Relaxed crystal structures

Pd2MnGe (Fm-3m), relaxed in PBE:
{"group": "Fm-3m", "cell": {"a": 6.221}, "sites": [["Mn", "4a", 0, 0, 0], ["Ge", "4b", 0.5, 0.5, 0.5], ["Pd", "8c", 0.25, 0.25, 0.25]]}

MnPd3 (I4/mmm), relaxed in PBE:
{"group": "I4/mmm", "cell": {"a": 3.919, "c": 15.707}, "sites": [["Mn", "4e", 0, 0, 0.1248], ["Pd", "4e", 0, 0, 0.375], ["Pd", "4c", 0, 0.5, 0], ["Pd", "4d", 0, 0.5, 0.25]]}

Mn2Pd5Ge (P4/mmm), relaxed in PBE:
{"group": "P4/mmm", "cell": {"a": 4.08, "c": 7.255}, "sites": [["Mn", "1a", 0, 0, 0], ["Mn", "1b", 0, 0, 0.5], ["Pd", "1c", 0.5, 0.5, 0], ["Ge", "1d", 0.5, 0.5, 0.5], ["Pd", "4i", 0, 0.5, 0.2655]]}

Mn2Pd5Ge (P4/mmm), relaxed in PBE:
{"group": "P4/mmm", "cell": {"a": 4.02, "c": 7.43}, "sites": [["Mn", "1a", 0, 0, 0], ["Ge", "1b", 0, 0, 0.5], ["Pd", "1c", 0.5, 0.5, 0], ["Mn", "1d", 0.5, 0.5, 0.5], ["Pd", "4i", 0, 0.5, 0.2646]]}

MnPd3 (P63/mmc), relaxed in PBE:
{"group": "P6_3/mmc", "cell": {"a": 5.572, "c": 4.502}, "sites": [["Mn", "2c", "1/3", "2/3", 0.25], ["Pd", "6h", 0.832, 0.664, 0.25]]}

Mn3Pd11 (Cmmm), relaxed in PBE:
{"group": "Cmmm", "cell": {"a": 3.913, "b": 27.539, "c": 3.924}, "sites": [["Mn", "2a", 0, 0, 0], ["Mn", "4i", 0, 0.1426, 0], ["Pd", "2c", 0.5, 0, 0.5], ["Pd", "4i", 0, 0.2871, 0], ["Pd", "4i", 0, 0.4287, 0], ["Pd", "4j", 0, 0.071, 0.5], ["Pd", "4j", 0, 0.2134, 0.5], ["Pd", "4j", 0, 0.3578, 0.5]]}

Mn5Pd14 (C2/m), relaxed in PBE:
{"group": "C2/m", "cell": {"a": 16.422, "b": 5.533, "c": 6.761, "beta": 105.44}, "sites": [["Mn", "2a", 0, 0, 0], ["Mn", "4i", 0.1998, 0, 0.8019], ["Mn", "4i", 0.4006, 0, 0.5967], ["Pd", "4i", 0.7009, 0, 0.8046], ["Pd", "4i", 0.9009, 0, 0.5962], ["Pd", "8j", 0.1459, 0.2537, 0.1017], ["Pd", "8j", 0.0485, 0.2544, 0.707], ["Pd", "4f", 0.25, 0.25, 0.5]]}

Mn2Pd5Ge (P4/mmm), relaxed in PBE:
{"group": "P4/mmm", "cell": {"a": 5.678, "c": 3.729}, "sites": [["Ge", "1a", 0, 0, 0], ["Pd", "1c", 0.5, 0.5, 0], ["Mn", "2f", 0, 0.5, 0], ["Pd", "4k", 0.2458, 0.2458, 0.5]]}

Mn5Pd13Ge2 (Amm2), relaxed in PBE:
{"group": "Amm2", "cell": {"a": 4.042, "b": 27.094, "c": 5.504}, "sites": [["Mn", "2a", 0, 0, 0], ["Mn", "4d", 0, 0.0956, 0.5049], ["Mn", "4d", 0, 0.206, -0.1315], ["Pd", "2a", 0, 0, 0.4988], ["Pd", "4d", 0, 0.1075, -0.0036], ["Pd", "4d", 0, 0.1935, 0.3783], ["Pd", "4e", 0.5, 0.0529, 0.2518], ["Pd", "4e", 0.5, 0.0507, 0.755], ["Ge", "4e", 0.5, 0.1485, 0.1905], ["Pd", "4e", 0.5, 0.1521, 0.689], ["Pd", "4e", 0.5, 0.2452, 0.1181]]}
